Relaxed crystal structures

Tl2MnI4 (Cmmm), relaxed in r2SCAN+U+rVV10:
{"group": "Cmmm", "cell": {"a": 10.519, "b": 13.565, "c": 4.347}, "sites": [["Tl", "4e", 0.25, 0.25, 0], ["Mn", "2c", 0.5, 0, 0.5], ["I", "4g", 0.3069, 0, 0], ["I", "4j", 0, 0.2837, 0.5]]}

MnNbI4Cl2 (C2), relaxed in r2SCAN+U+rVV10:
{"group": "C2", "cell": {"a": 6.535, "b": 12.565, "c": 6.581, "beta": 97.24}, "sites": [["Nb", "2a", 0, 0, 0], ["Mn", "2a", 0, 0.3229, 0], ["I", "4c", 0.1986, 0.1541, 0.2529], ["I", "4c", 0.2024, 0.8411, 0.2681], ["Cl", "4c", 0.7184, 0.9805, 0.1968]]}

MnTiI4 (P2/m), relaxed in r2SCAN+U+rVV10:
{"group": "P2/m", "cell": {"a": 7.234, "b": 4.164, "c": 6.81, "beta": 89.98}, "sites": [["Ti", "1a", 0, 0, 0], ["Mn", "1e", 0.5, 0.5, 0], ["I", "2m", 0.3357, 0, 0.2432], ["I", "2n", 0.8318, 0.5, 0.2445]]}

MnTiI2Cl2 (P-3m1), relaxed in r2SCAN+U+rVV10:
{"group": "P-3m1", "cell": {"a": 3.952, "c": 12.551}, "sites": [["Ti", "1a", 0, 0, 0], ["Mn", "1b", 0, 0, 0.5], ["I", "2d", "1/3", "2/3", 0.1405], ["Cl", "2d", "1/3", "2/3", 0.6013]]}

MnTiI2Cl2 (P-3m1), relaxed in HSE06:
{"group": "P-3m1", "cell": {"a": 3.931, "c": 14.375}, "sites": [["Ti", "1a", 0, 0, 0], ["Mn", "1b", 0, 0, 0.5], ["I", "2d", "1/3", "2/3", 0.1232], ["Cl", "2d", "1/3", "2/3", 0.5893]]}

MnTiI2Cl2 (P2/m), relaxed in r2SCAN+U+rVV10:
{"group": "P2/m", "cell": {"a": 6.706, "b": 3.966, "c": 6.582, "beta": 79.49}, "sites": [["Ti", "1a", 0, 0, 0], ["Mn", "1e", 0.5, 0.5, 0], ["I", "2m", 0.2927, 0, 0.2792], ["Cl", "2n", 0.7983, 0.5, 0.1928]]}

MnTiI2Cl2 (C2/c), relaxed in r2SCAN+U+rVV10:
{"group": "C2/c", "cell": {"a": 13.134, "b": 7.845, "c": 6.835, "beta": 94.66}, "sites": [["Ti", "4e", 0, 0.1161, 0.25], ["Mn", "4e", 0, 0.638, 0.25], ["Cl", "8f", 0.0999, 0.1228, 0.594], ["I", "8f", 0.1329, 0.6245, 0.6035]]}
